Relaxed point defects in BaNb2O4 (Pbcm)

Each is one defect in a periodic cell, named by the atoms that it adds and removes. Nearby atoms may have rearranged, and its site needn't be the most stable one. Unless it was free, the lattice is the bulk crystal's, which may come from another functional.

Nb in place of one O atom (Ba16Nb33O63, charge -1, atomic moments summing to 1.3 μB), loosely relaxed in r2SCAN:
112
Lattice="0 0 -11.8137 10.2406 0 -5.9068 0 -13.2476 0" pbc="T T T"
O 7.766 -11.231 -16.246
Nb 9.434 -9.93 -16.245
O 7.714 -8.628 -16.245
Ba 9.227 -6.549 -16.244
Nb 6.891 -9.92 -14.769
O 5.171 -8.604 -14.794
Nb 8.494 -3.314 -14.767
O 10.198 -2.003 -14.774
O 5.182 -11.238 -14.748
O 5.1 -4.661 -14.745
O 10.205 -4.632 -14.718
Ba 3.997 -0.032 -13.382
O 2.591 -11.185 -13.296
O 7.721 -11.204 -13.292
Nb 4.321 -9.902 -13.29
Nb 9.438 -9.892 -13.282
O 2.656 -8.604 -13.296
O 7.773 -8.609 -13.284
Ba 6.186 -6.664 -13.297
O 7.662 -4.592 -13.287
Nb 5.941 -3.301 -13.304
O 7.595 -1.992 -13.293
Ba 9.195 -0.042 -13.306
O 5.171 -11.258 -11.85
Nb 3.358 -3.412 -11.883
Nb 1.761 -9.91 -11.815
Nb 6.885 -9.928 -11.815
O 0.042 -8.592 -11.791
O 5.17 -8.616 -11.786
O 5.145 -4.669 -11.82
O 10.177 -4.628 -11.83
Nb 8.485 -3.3 -11.815
O 5.09 -1.972 -11.778
O 10.196 -1.973 -11.785
Ba 0.825 -13.185 -10.338
Ba 6.253 -13.145 -10.333
O 2.59 -11.2 -10.338
O 7.785 -11.232 -10.338
Nb 4.305 -9.97 -10.337
Nb 9.446 -9.951 -10.337
O 2.595 -8.638 -10.338
O 7.715 -8.647 -10.339
Ba 4.095 -6.598 -10.338
Ba 9.187 -6.572 -10.338
O 2.482 -4.676 -10.337
O 7.615 -4.618 -10.336
Nb 5.961 -3.352 -10.336
Nb 0.858 -3.31 -10.338
O 7.65 -2.028 -10.334
Nb 3.456 -1.391 -10.336
Nb 1.761 -9.911 -8.861
Nb 6.885 -9.928 -8.861
O 0.042 -8.592 -8.884
O 5.17 -8.615 -8.889
O 5.144 -4.67 -8.853
Nb 8.484 -3.301 -8.856
O 5.089 -1.975 -8.892
O 10.196 -1.974 -8.887
O 5.171 -11.255 -8.825
O 0.037 -11.202 -8.817
O 10.177 -4.631 -8.843
Nb 3.358 -3.413 -8.788
O 2.591 -11.185 -7.381
O 7.72 -11.203 -7.386
Nb 4.32 -9.902 -7.384
Nb 9.439 -9.89 -7.393
O 2.655 -8.604 -7.38
O 7.772 -8.608 -7.393
Ba 1.023 -6.67 -7.375
Ba 6.185 -6.664 -7.375
O 7.663 -4.593 -7.383
Nb 0.803 -3.296 -7.371
Nb 5.94 -3.3 -7.369
O 7.596 -1.992 -7.378
Ba 9.193 -0.04 -7.372
O 2.48 -4.648 -7.291
O 2.505 -2.072 -7.316
Ba 3.996 -0.032 -7.294
O 10.204 -4.632 -5.956
O 0.052 -11.252 -5.934
O 5.182 -11.24 -5.928
Nb 1.768 -9.924 -5.905
Nb 6.891 -9.919 -5.907
O 0.05 -8.604 -5.87
O 5.17 -8.605 -5.88
O 5.1 -4.659 -5.927
Nb 3.366 -3.347 -5.876
Nb 8.494 -3.315 -5.906
O 5.091 -2.02 -5.87
O 10.199 -2.004 -5.899
Ba 1.052 -13.207 -4.429
Ba 6.178 -13.211 -4.427
O 2.654 -11.251 -4.431
Nb 4.324 -9.954 -4.43
O 2.599 -8.651 -4.432
Ba 4.062 -6.583 -4.43
O 2.46 -4.646 -4.429
O 7.614 -4.634 -4.427
Nb 5.944 -3.357 -4.429
Nb 0.801 -3.334 -4.43
O 2.533 -2.037 -4.428
O 7.654 -2.036 -4.428
Nb 1.769 -9.925 -2.957
O 0.051 -8.602 -2.993
Nb 3.366 -3.347 -2.981
O 5.091 -2.022 -2.988
O 0.052 -11.25 -2.928
O 2.48 -4.647 -1.564
Ba 1.025 -6.67 -1.486
Nb 0.802 -3.296 -1.489
O 2.505 -2.072 -1.542
O 0.038 -11.202 -0.047

Nb in place of one O atom (Ba16Nb33O63, charge -3), loosely relaxed in r2SCAN:
112
Lattice="0 0 -11.8137 10.2406 0 -5.9068 0 -13.2476 0" pbc="T T T"
O 7.768 -11.232 -16.247
Nb 9.442 -9.931 -16.244
O 7.724 -8.622 -16.246
Ba 9.226 -6.546 -16.245
O 5.189 -11.223 -14.751
Nb 6.901 -9.915 -14.77
O 5.182 -8.594 -14.798
Nb 8.484 -3.32 -14.767
O 10.188 -2.021 -14.782
O 5.093 -4.674 -14.742
O 10.193 -4.646 -14.717
Ba 4.016 -0.044 -13.373
Ba 9.231 -0.046 -13.352
O 2.605 -11.168 -13.291
O 7.736 -11.197 -13.295
Nb 4.333 -9.891 -13.29
Nb 9.45 -9.892 -13.285
O 2.671 -8.585 -13.298
O 7.789 -8.599 -13.291
Ba 6.192 -6.662 -13.306
O 7.657 -4.598 -13.287
Nb 5.93 -3.305 -13.295
O 7.591 -1.996 -13.291
Nb 3.345 -3.413 -11.856
O 5.189 -11.232 -11.845
Nb 1.773 -9.895 -11.814
Nb 6.896 -9.914 -11.816
O 0.049 -8.583 -11.786
O 5.184 -8.596 -11.789
O 5.142 -4.692 -11.837
O 10.167 -4.644 -11.833
Nb 8.474 -3.309 -11.816
O 5.032 -1.994 -11.757
O 10.188 -1.983 -11.785
Ba 1.024 -13.211 -10.371
Ba 6.268 -13.18 -10.321
O 2.619 -11.171 -10.336
O 7.775 -11.198 -10.335
Nb 4.324 -9.947 -10.337
Nb 9.45 -9.945 -10.337
O 2.605 -8.618 -10.339
O 7.726 -8.629 -10.342
Ba 4.1 -6.58 -10.34
Ba 9.193 -6.568 -10.337
O 2.454 -4.694 -10.335
O 7.599 -4.637 -10.337
Nb 5.932 -3.367 -10.338
Nb 0.857 -3.307 -10.338
O 7.635 -2.06 -10.333
Nb 3.274 -1.298 -10.329
Nb 1.773 -9.896 -8.861
Nb 6.896 -9.907 -8.86
O 0.049 -8.584 -8.887
O 5.181 -8.592 -8.887
Nb 8.472 -3.314 -8.857
O 5.033 -2.006 -8.906
O 10.187 -1.991 -8.882
O 0.054 -11.202 -8.838
O 5.189 -11.222 -8.829
O 5.138 -4.692 -8.842
O 10.168 -4.648 -8.839
Nb 3.339 -3.413 -8.814
O 2.603 -11.161 -7.384
O 7.733 -11.19 -7.389
Nb 4.331 -9.887 -7.383
Nb 9.449 -9.885 -7.388
O 2.666 -8.584 -7.378
O 7.788 -8.593 -7.388
Ba 1.022 -6.667 -7.374
Ba 6.186 -6.661 -7.367
O 7.655 -4.601 -7.381
Nb 0.8 -3.306 -7.367
Nb 5.927 -3.308 -7.379
O 7.591 -2.001 -7.383
O 2.482 -4.662 -7.297
O 2.492 -2.091 -7.295
Ba 3.977 -0.044 -7.303
Ba 9.209 -0.042 -7.327
O 10.193 -4.647 -5.957
O 0.061 -11.248 -5.934
O 5.187 -11.221 -5.931
Nb 1.774 -9.913 -5.904
Nb 6.899 -9.911 -5.907
O 0.057 -8.597 -5.871
O 5.179 -8.594 -5.876
O 5.092 -4.673 -5.931
Nb 3.355 -3.367 -5.877
Nb 8.484 -3.322 -5.906
O 5.08 -2.042 -5.875
O 10.191 -2.023 -5.895
Ba 1.057 -13.219 -4.419
Ba 6.138 -13.218 -4.444
O 2.649 -11.23 -4.427
Nb 4.327 -9.944 -4.43
O 2.602 -8.637 -4.431
Ba 4.065 -6.579 -4.429
O 2.443 -4.673 -4.425
O 7.603 -4.649 -4.427
Nb 5.935 -3.369 -4.43
Nb 0.79 -3.348 -4.429
O 2.524 -2.061 -4.428
O 7.642 -2.042 -4.428
Nb 1.778 -9.913 -2.954
O 0.059 -8.593 -2.992
Nb 3.356 -3.363 -2.978
O 5.08 -2.04 -2.985
O 0.062 -11.239 -2.925
O 2.484 -4.661 -1.554
O 2.495 -2.083 -1.556
Ba 1.026 -6.667 -1.485
Nb 0.802 -3.307 -1.491
O 0.049 -11.199 -0.03

Nb in place of one O atom (Ba16Nb33O63, charge -2, atomic moments summing to 1.9 μB), loosely relaxed in r2SCAN:
112
Lattice="0 0 -11.8137 10.2406 0 -5.9068 0 -13.2476 0" pbc="T T T"
O 7.76 -11.227 -16.245
Nb 9.431 -9.927 -16.244
O 7.712 -8.62 -16.245
Ba 9.227 -6.541 -16.245
Nb 6.89 -9.915 -14.769
Nb 8.492 -3.314 -14.767
O 10.196 -2.007 -14.769
O 5.179 -11.236 -14.746
O 5.102 -4.665 -14.747
O 10.202 -4.636 -14.718
O 2.593 -11.181 -13.297
O 7.722 -11.193 -13.29
Nb 4.322 -9.897 -13.288
Nb 9.438 -9.884 -13.28
O 2.658 -8.597 -13.294
O 7.776 -8.598 -13.29
Ba 6.185 -6.663 -13.302
O 7.666 -4.602 -13.293
Nb 5.94 -3.309 -13.3
O 7.594 -1.998 -13.286
Ba 4.018 -0.03 -13.309
Ba 9.182 -0.043 -13.291
Nb 3.368 -3.438 -11.883
O 5.187 -11.237 -11.845
Nb 1.761 -9.907 -11.814
Nb 6.885 -9.907 -11.814
O 0.042 -8.586 -11.788
O 5.166 -8.606 -11.786
O 5.155 -4.694 -11.824
O 10.184 -4.636 -11.833
Nb 8.487 -3.315 -11.817
O 5.069 -2.002 -11.768
O 10.199 -1.981 -11.786
Ba 0.778 -13.19 -10.341
Ba 6.303 -13.181 -10.324
O 2.58 -11.194 -10.337
O 7.776 -11.184 -10.337
Nb 4.304 -9.968 -10.336
Nb 9.444 -9.934 -10.337
O 2.593 -8.635 -10.338
O 7.714 -8.62 -10.34
Ba 4.096 -6.599 -10.339
Ba 9.203 -6.567 -10.338
O 2.475 -4.695 -10.338
O 7.617 -4.639 -10.336
Nb 5.956 -3.373 -10.337
Nb 0.862 -3.311 -10.339
O 7.651 -2.068 -10.335
Nb 3.396 -1.363 -10.328
Nb 1.76 -9.907 -8.86
Nb 6.886 -9.905 -8.861
O 0.04 -8.586 -8.887
O 5.165 -8.603 -8.889
Nb 8.486 -3.317 -8.856
O 5.071 -2.009 -8.899
O 10.199 -1.983 -8.889
O 0.034 -11.196 -8.813
O 5.188 -11.23 -8.827
O 5.155 -4.696 -8.849
O 10.184 -4.639 -8.842
Nb 3.368 -3.441 -8.791
O 2.592 -11.177 -7.379
O 7.722 -11.192 -7.39
Nb 4.321 -9.894 -7.384
Nb 9.44 -9.882 -7.393
O 2.656 -8.596 -7.381
O 7.777 -8.595 -7.387
Ba 1.022 -6.666 -7.383
Ba 6.184 -6.663 -7.369
O 7.667 -4.603 -7.377
Nb 0.809 -3.301 -7.374
Nb 5.94 -3.31 -7.372
O 7.596 -1.998 -7.386
Ba 4.007 -0.028 -7.365
Ba 9.187 -0.04 -7.39
O 2.481 -4.661 -7.281
O 2.514 -2.082 -7.323
O 10.202 -4.636 -5.959
O 0.052 -11.242 -5.931
O 5.18 -11.234 -5.931
Nb 1.768 -9.916 -5.903
Nb 6.889 -9.913 -5.906
O 0.053 -8.592 -5.872
O 5.169 -8.598 -5.878
O 5.101 -4.664 -5.925
Nb 3.369 -3.352 -5.879
Nb 8.493 -3.315 -5.906
O 5.09 -2.023 -5.879
O 10.198 -2.008 -5.907
Ba 1.058 -13.21 -4.43
Ba 6.159 -13.213 -4.433
O 2.647 -11.238 -4.43
Nb 4.321 -9.95 -4.429
O 2.599 -8.64 -4.431
Ba 4.065 -6.578 -4.428
O 2.461 -4.652 -4.429
O 7.61 -4.636 -4.428
Nb 5.944 -3.355 -4.43
Nb 0.804 -3.339 -4.431
O 2.534 -2.043 -4.43
O 7.65 -2.034 -4.428
Nb 1.77 -9.917 -2.956
O 0.054 -8.59 -2.991
O 5.17 -8.599 -2.982
Nb 3.368 -3.351 -2.981
O 5.09 -2.023 -2.98
O 0.054 -11.239 -2.932
O 2.48 -4.659 -1.575
Ba 1.025 -6.666 -1.478
Nb 0.808 -3.3 -1.489
O 2.515 -2.08 -1.537
O 0.034 -11.196 -0.051

O in place of one Ba atom (Ba15Nb32O65, charge -4), loosely relaxed in r2SCAN:
112
Lattice="0 0 -11.8137 10.2406 0 -5.9068 0 -13.2476 0" pbc="T T T"
O 10.206 -2.209 -17.692
O 7.723 -11.031 -16.255
Nb 9.455 -9.852 -16.25
Ba 9.251 -6.574 -16.249
O 8.809 -0.036 -16.215
Nb 6.897 -9.861 -14.768
Nb 8.476 -3.423 -14.777
O 10.205 -2.208 -14.812
O 5.204 -11.237 -14.749
O 10.23 -4.735 -14.718
Ba 9.459 -0.02 -13.913
O 2.607 -11.19 -13.292
O 7.769 -11.174 -13.326
Nb 4.342 -9.909 -13.293
Nb 9.462 -9.854 -13.297
O 2.697 -8.598 -13.306
O 7.785 -8.567 -13.265
Ba 6.155 -6.665 -13.312
O 7.642 -4.633 -13.254
Nb 5.939 -3.285 -13.299
O 7.649 -2.027 -13.341
Ba 4.006 -0.042 -13.314
O 5.192 -11.275 -11.854
O 0.094 -11.068 -11.814
Nb 1.798 -9.888 -11.804
Nb 6.912 -9.936 -11.825
O 5.195 -8.612 -11.787
O 0.087 -8.523 -11.806
O 10.194 -4.659 -11.828
O 5.09 -4.624 -11.843
Nb 3.359 -3.312 -11.814
Nb 8.488 -3.306 -11.83
O 5.083 -1.962 -11.801
O 10.198 -2.017 -11.829
Ba 6.25 -13.195 -10.341
O 2.627 -11.188 -10.344
O 7.8 -11.236 -10.343
Nb 4.333 -9.971 -10.342
Nb 9.455 -9.943 -10.342
O 2.649 -8.608 -10.343
O 7.717 -8.647 -10.344
Ba 4.134 -6.575 -10.343
Ba 9.153 -6.57 -10.344
O 2.513 -4.669 -10.343
O 7.589 -4.611 -10.345
Nb 0.829 -3.413 -10.344
Nb 5.93 -3.312 -10.344
O 2.497 -2.087 -10.344
O 7.663 -2.028 -10.343
O 0.09 -11.068 -8.873
Nb 1.797 -9.891 -8.882
Nb 6.913 -9.935 -8.861
O 5.195 -8.613 -8.899
O 0.086 -8.524 -8.878
O 10.194 -4.661 -8.86
Nb 3.359 -3.31 -8.874
Nb 8.488 -3.307 -8.859
O 5.083 -1.963 -8.883
O 10.196 -2.018 -8.855
O 5.193 -11.274 -8.832
O 5.088 -4.624 -8.845
O 2.607 -11.193 -7.396
O 7.77 -11.17 -7.362
Nb 4.341 -9.912 -7.391
Nb 9.464 -9.852 -7.388
O 2.695 -8.601 -7.381
O 7.786 -8.566 -7.422
Ba 6.153 -6.666 -7.376
O 2.563 -4.614 -7.379
O 7.642 -4.636 -7.436
Nb 0.814 -3.345 -7.388
Nb 5.939 -3.286 -7.39
O 2.467 -2.022 -7.39
Ba 4.018 -0.043 -7.359
Ba 1.096 -6.673 -7.336
O 7.65 -2.031 -7.347
Ba 9.427 -0.016 -6.719
O 0.061 -11.218 -5.958
O 5.046 -4.661 -5.96
O 10.232 -4.736 -5.969
O 5.207 -11.238 -5.934
Nb 1.779 -9.932 -5.913
Nb 6.896 -9.858 -5.92
O 0.07 -8.583 -5.863
O 5.15 -8.59 -5.887
Nb 8.477 -3.429 -5.913
Nb 3.355 -3.31 -5.909
O 5.09 -2.014 -5.883
Ba 0.815 -13.209 -4.423
Ba 6.427 -13.228 -4.41
O 2.626 -11.282 -4.436
Nb 4.326 -9.974 -4.436
O 2.609 -8.657 -4.437
O 7.691 -8.541 -4.437
Ba 4.063 -6.584 -4.436
O 7.528 -4.766 -4.437
O 2.466 -4.638 -4.438
Nb 5.901 -3.411 -4.438
Nb 0.803 -3.338 -4.437
O 7.598 -2.256 -4.443
O 2.501 -2.01 -4.436
Nb 1.78 -9.93 -2.959
O 0.071 -8.58 -3.011
O 5.152 -8.589 -2.986
Nb 3.354 -3.311 -2.966
O 5.087 -2.013 -2.988
O 0.061 -11.215 -2.911
O 5.046 -4.662 -2.914
Ba 1.096 -6.672 -1.536
O 2.565 -4.616 -1.494
Nb 0.815 -3.346 -1.488
O 2.468 -2.024 -1.483

O in place of one Nb atom (Ba16Nb31O65, charge -1), loosely relaxed in r2SCAN:
112
Lattice="0 0 -11.8137 10.2406 0 -5.9068 0 -13.2476 0" pbc="T T T"
Ba 9.279 -6.527 -16.26
O 7.755 -11.233 -16.229
Nb 9.448 -9.981 -16.229
O 7.741 -8.635 -16.242
Nb 6.884 -9.909 -14.767
O 5.174 -11.26 -14.733
Nb 8.452 -3.305 -14.689
O 9.937 -4.675 -14.58
O 9.729 -1.788 -14.542
O 2.594 -11.231 -13.304
O 7.689 -11.167 -13.301
Nb 4.314 -9.922 -13.283
Nb 9.442 -9.899 -13.286
O 2.64 -8.649 -13.266
O 7.77 -8.602 -13.274
Ba 6.156 -6.69 -13.3
O 7.588 -4.594 -13.286
Nb 5.906 -3.321 -13.349
O 7.513 -2.048 -13.272
Ba 3.984 -0.069 -13.206
Ba 9.011 -13.237 -13.039
O 5.102 -4.624 -11.874
O 10.194 -4.62 -11.86
O 5.221 -2.029 -11.894
O 0.041 -11.29 -11.819
O 5.17 -11.269 -11.844
Nb 1.758 -9.99 -11.793
Nb 6.877 -9.93 -11.803
O 0.067 -8.647 -11.781
O 5.153 -8.625 -11.775
Nb 8.464 -3.332 -11.816
Nb 3.465 -3.243 -11.799
O 10.17 -2.003 -11.782
O 3.117 -1.646 -10.63
O 2.726 -4.542 -10.521
Ba 9.201 -6.599 -10.374
O 7.589 -4.663 -10.357
Nb 5.96 -3.336 -10.362
O 7.654 -2.008 -10.373
Ba 6.091 -13.214 -10.333
O 2.614 -11.301 -10.319
O 7.763 -11.275 -10.344
Nb 4.3 -9.991 -10.327
Nb 9.438 -9.967 -10.331
O 2.587 -8.694 -10.329
O 7.711 -8.663 -10.321
Ba 4.06 -6.587 -10.334
Ba 1.02 -0.411 -10.179
O 1.442 -2.877 -9.293
Nb 3.341 -3.177 -9
Nb 1.757 -9.977 -8.853
Nb 6.886 -9.951 -8.853
O 0.067 -8.627 -8.881
O 5.167 -8.63 -8.884
O 5.067 -4.599 -8.871
O 10.187 -4.639 -8.904
Nb 8.463 -3.318 -8.922
O 5.129 -1.979 -8.892
O 10.185 -2.016 -8.935
O 0.029 -11.272 -8.805
O 5.172 -11.263 -8.82
O 7.599 -4.573 -7.451
O 2.493 -4.499 -7.483
Nb 0.722 -3.189 -7.488
O 2.603 -11.217 -7.352
O 7.709 -11.222 -7.367
Nb 4.32 -9.911 -7.373
Nb 9.443 -9.93 -7.371
O 2.647 -8.623 -7.388
O 7.777 -8.628 -7.383
Ba 6.186 -6.676 -7.411
Ba 1.075 -6.603 -7.414
Nb 5.896 -3.28 -7.422
O 7.592 -2.021 -7.433
Ba 4.102 -0.015 -7.375
Ba 9.204 -0.026 -7.405
O 2.485 -1.877 -7.302
O 10.048 -4.676 -6.153
O 10.092 -2.033 -6.068
O 5.045 -4.632 -5.986
Nb 3.331 -3.286 -5.968
Nb 8.472 -3.336 -6.031
O 5.183 -11.255 -5.91
O 0.065 -11.24 -5.92
Nb 1.77 -9.923 -5.9
Nb 6.896 -9.926 -5.896
O 0.059 -8.604 -5.878
O 5.177 -8.607 -5.878
O 5.078 -1.987 -5.892
Ba 1.109 -13.21 -4.462
Ba 4.063 -6.585 -4.477
O 2.468 -4.632 -4.489
O 7.644 -4.608 -4.503
Nb 5.925 -3.354 -4.478
Nb 0.802 -3.346 -4.483
O 7.685 -2.094 -4.502
Ba 6.22 -13.221 -4.383
O 2.656 -11.246 -4.427
Nb 4.323 -9.959 -4.42
O 2.597 -8.652 -4.412
O 2.526 -2.051 -4.443
O 0.047 -8.624 -2.972
O 5.154 -8.603 -2.976
O 5.048 -4.661 -2.979
Nb 3.328 -3.327 -2.975
O 5.049 -2.008 -3.014
O 0.057 -11.274 -2.935
Nb 1.765 -9.945 -2.947
Ba 1.064 -6.68 -1.485
O 2.456 -4.544 -1.463
Nb 0.715 -3.308 -1.533
O 2.403 -2.033 -1.488

O in place of one Nb atom (Ba16Nb31O65, charge -3, atomic moments summing to 1.6 μB), loosely relaxed in r2SCAN:
112
Lattice="0 0 -11.8137 10.2406 0 -5.9068 0 -13.2476 0" pbc="T T T"
O 10.152 -4.643 -17.659
O 10.181 -2.008 -17.661
Nb 9.391 -9.968 -16.303
O 7.627 -2.018 -16.184
Ba 9.041 -6.589 -16.093
O 5.224 -11.286 -14.812
Nb 6.912 -9.989 -14.805
O 10.198 -1.986 -14.761
O 5.063 -4.623 -14.685
O 10.173 -4.621 -14.68
Nb 8.463 -3.292 -14.712
Nb 4.347 -9.88 -13.421
O 7.743 -11.245 -13.302
Nb 9.467 -9.929 -13.336
O 7.793 -8.635 -13.34
Ba 6.168 -6.704 -13.296
Ba 9.244 -0.037 -13.328
O 2.501 -4.621 -13.245
O 7.633 -4.587 -13.241
Nb 5.913 -3.283 -13.235
O 2.457 -2.018 -13.221
O 7.586 -1.98 -13.225
Ba 4.092 -0.027 -13.25
Ba 1.464 -7.109 -12.522
O 5.178 -11.237 -11.882
Nb 6.903 -9.937 -11.85
O 5.185 -8.609 -11.832
O 5.08 -4.646 -11.797
O 10.183 -4.63 -11.786
Nb 3.338 -3.342 -11.762
Nb 8.466 -3.31 -11.755
O 5.058 -2.013 -11.723
O 10.179 -1.974 -11.734
Ba 1.121 -13.067 -10.504
Ba 6.179 -13.175 -10.358
O 7.797 -11.256 -10.375
Nb 9.474 -9.953 -10.353
Nb 4.297 -9.95 -10.386
O 7.748 -8.645 -10.394
O 2.662 -8.573 -10.304
O 2.468 -4.667 -10.279
O 7.596 -4.632 -10.276
Nb 0.79 -3.343 -10.289
Nb 5.918 -3.346 -10.281
O 2.51 -2.052 -10.286
O 7.633 -2.029 -10.275
O 2.79 -11.317 -10.231
Ba 4.202 -6.592 -10.245
Ba 9.296 -6.587 -10.164
Nb 1.811 -9.927 -8.964
O 0.083 -11.266 -8.89
O 5.202 -11.243 -8.884
Nb 6.908 -9.931 -8.916
O 0.066 -8.627 -8.927
O 5.21 -8.606 -8.913
O 5.074 -4.637 -8.759
O 10.178 -4.609 -8.778
Nb 3.341 -3.324 -8.809
Nb 8.467 -3.31 -8.798
O 5.062 -1.994 -8.847
O 10.193 -2.001 -8.821
O 2.603 -11.203 -7.459
O 7.696 -11.209 -7.457
O 7.735 -8.649 -7.451
Ba 4.017 -0.022 -7.45
Nb 4.335 -9.911 -7.44
O 2.656 -8.629 -7.441
Ba 1.055 -6.693 -7.387
Ba 9.153 -0.005 -7.41
Nb 9.474 -9.862 -7.333
Ba 6.188 -6.683 -7.264
O 2.507 -4.592 -7.324
O 7.623 -4.582 -7.32
Nb 0.788 -3.28 -7.331
Nb 5.903 -3.283 -7.324
O 2.461 -2 -7.333
O 7.573 -1.993 -7.324
O 0.064 -11.28 -5.962
O 5.175 -11.31 -6.02
Nb 1.775 -9.958 -5.984
Nb 6.867 -9.961 -5.965
O 9.963 -11.378 -5.89
O 0.061 -8.621 -5.921
O 5.161 -8.616 -5.921
O 5.044 -4.634 -5.859
Nb 3.337 -3.309 -5.852
Nb 8.462 -3.305 -5.85
O 9.772 -8.419 -5.789
O 5.036 -1.978 -5.844
O 2.673 -11.256 -4.555
O 2.618 -8.703 -4.587
Ba 6.149 -13.204 -4.467
O 7.731 -11.275 -4.459
Nb 4.353 -9.996 -4.524
Ba 1.08 -13.16 -4.36
O 7.636 -8.702 -4.437
O 2.455 -4.608 -4.385
O 7.553 -4.595 -4.371
Nb 0.787 -3.328 -4.371
Nb 5.893 -3.323 -4.377
O 2.511 -2.028 -4.369
Ba 3.933 -6.646 -4.219
O 5.32 -8.669 -3.1
O 0.05 -8.571 -3.05
O 0.069 -11.239 -2.951
Nb 1.868 -9.866 -2.973
Nb 3.332 -3.317 -2.89
O 5.056 -1.986 -2.924
O 3.117 -8.267 -2.022
O 2.835 -11.285 -1.833
Nb 0.788 -3.333 -1.414
O 1.178 -9.628 -1.15

O in place of one Nb atom (Ba16Nb31O65, charge -5), loosely relaxed in r2SCAN:
112
Lattice="0 0 -11.8137 10.2406 0 -5.9068 0 -13.2476 0" pbc="T T T"
Nb 9.441 -9.977 -16.261
Ba 9.15 -6.644 -16.311
O 7.755 -11.291 -16.232
O 7.669 -8.686 -16.18
O 10.166 -4.647 -14.761
Nb 8.46 -3.302 -14.777
O 10.189 -1.996 -14.808
O 5.19 -11.368 -14.737
Nb 6.882 -10.03 -14.74
O 5.18 -8.775 -14.738
O 5.08 -4.536 -14.741
O 7.736 -11.309 -13.267
Nb 4.246 -10.066 -13.267
Nb 9.441 -9.963 -13.287
O 7.744 -8.729 -13.27
O 7.617 -4.548 -13.298
Nb 5.913 -3.242 -13.289
O 7.6 -1.969 -13.289
Ba 4.152 -0.065 -13.273
Ba 9.274 -0.051 -13.348
O 3.805 -6.652 -13.243
Ba 6.204 -6.711 -13.24
O 5.168 -11.368 -11.796
Nb 6.873 -10.025 -11.794
O 5.171 -8.774 -11.782
O 10.163 -4.665 -11.828
O 5.078 -4.54 -11.835
Nb 3.329 -3.269 -11.817
Nb 8.459 -3.315 -11.812
O 10.179 -2.002 -11.788
O 5.076 -1.969 -11.747
Ba 1.137 -13.031 -10.597
Ba 4.015 -6.682 -10.622
O 2.452 -4.617 -10.366
Ba 6.17 -13.198 -10.269
O 7.773 -11.292 -10.292
Nb 4.292 -10.039 -10.285
Nb 9.43 -9.987 -10.312
O 7.7 -8.674 -10.349
O 7.581 -4.65 -10.35
Nb 0.779 -3.322 -10.349
Nb 5.907 -3.339 -10.33
O 2.498 -2.017 -10.316
O 7.634 -2.044 -10.32
O 2.65 -8.753 -10.229
Ba 9.216 -6.635 -10.189
O 2.807 -11.413 -10.066
Nb 1.784 -9.978 -8.867
O 0.036 -8.635 -8.885
O 5.153 -8.631 -8.878
O 5.032 -4.659 -8.863
Nb 3.326 -3.338 -8.869
Nb 8.446 -3.341 -8.852
O 5.042 -2.013 -8.872
O 10.137 -1.992 -8.89
O 0.056 -11.314 -8.846
O 5.207 -11.282 -8.76
O 10.218 -11.31 -8.809
Nb 6.869 -9.932 -8.842
O 10.188 -4.629 -8.816
O 7.657 -11.208 -7.369
O 7.701 -8.592 -7.371
Ba 1.041 -6.73 -7.403
O 2.492 -4.619 -7.386
O 7.597 -4.639 -7.381
Nb 0.776 -3.314 -7.39
Nb 5.885 -3.322 -7.384
O 2.446 -2.033 -7.383
O 7.549 -2.026 -7.388
Ba 3.97 -0.028 -7.434
Ba 9.102 -0.007 -7.385
O 2.571 -11.234 -7.323
Nb 4.303 -9.926 -7.344
Nb 9.403 -9.91 -7.335
O 2.633 -8.639 -7.334
Ba 5.968 -6.708 -7.335
O 0.038 -11.309 -5.917
O 5.15 -11.304 -5.932
O 10.09 -11.29 -5.95
Nb 1.746 -9.967 -5.882
Nb 6.854 -9.942 -5.877
O 0.029 -8.626 -5.86
O 10.104 -8.6 -5.881
O 5.027 -4.648 -5.891
O 10.177 -4.617 -5.933
Nb 3.328 -3.336 -5.906
Nb 8.444 -3.331 -5.917
O 5.033 -1.997 -5.907
O 10.134 -1.982 -5.889
O 5.128 -8.635 -5.806
Ba 6.164 -13.202 -4.495
O 2.636 -11.331 -4.482
O 2.496 -2.025 -4.455
Ba 1.026 -13.198 -4.358
Nb 4.306 -10.04 -4.401
O 2.577 -8.755 -4.377
O 2.456 -4.612 -4.409
O 7.569 -4.625 -4.422
Nb 0.777 -3.343 -4.426
Nb 5.901 -3.322 -4.437
O 7.631 -2.029 -4.448
Ba 3.961 -6.659 -4.005
O 5.07 -1.956 -3.007
Nb 1.759 -10.093 -2.898
O 0.068 -8.654 -2.941
Nb 3.329 -3.262 -2.949
O 2.602 -11.469 -1.639
O 2.578 -8.973 -1.488
O 2.438 -4.454 -1.482
Nb 0.761 -3.251 -1.476
O 2.423 -1.928 -1.475
Ba 1.356 -6.848 -1.305
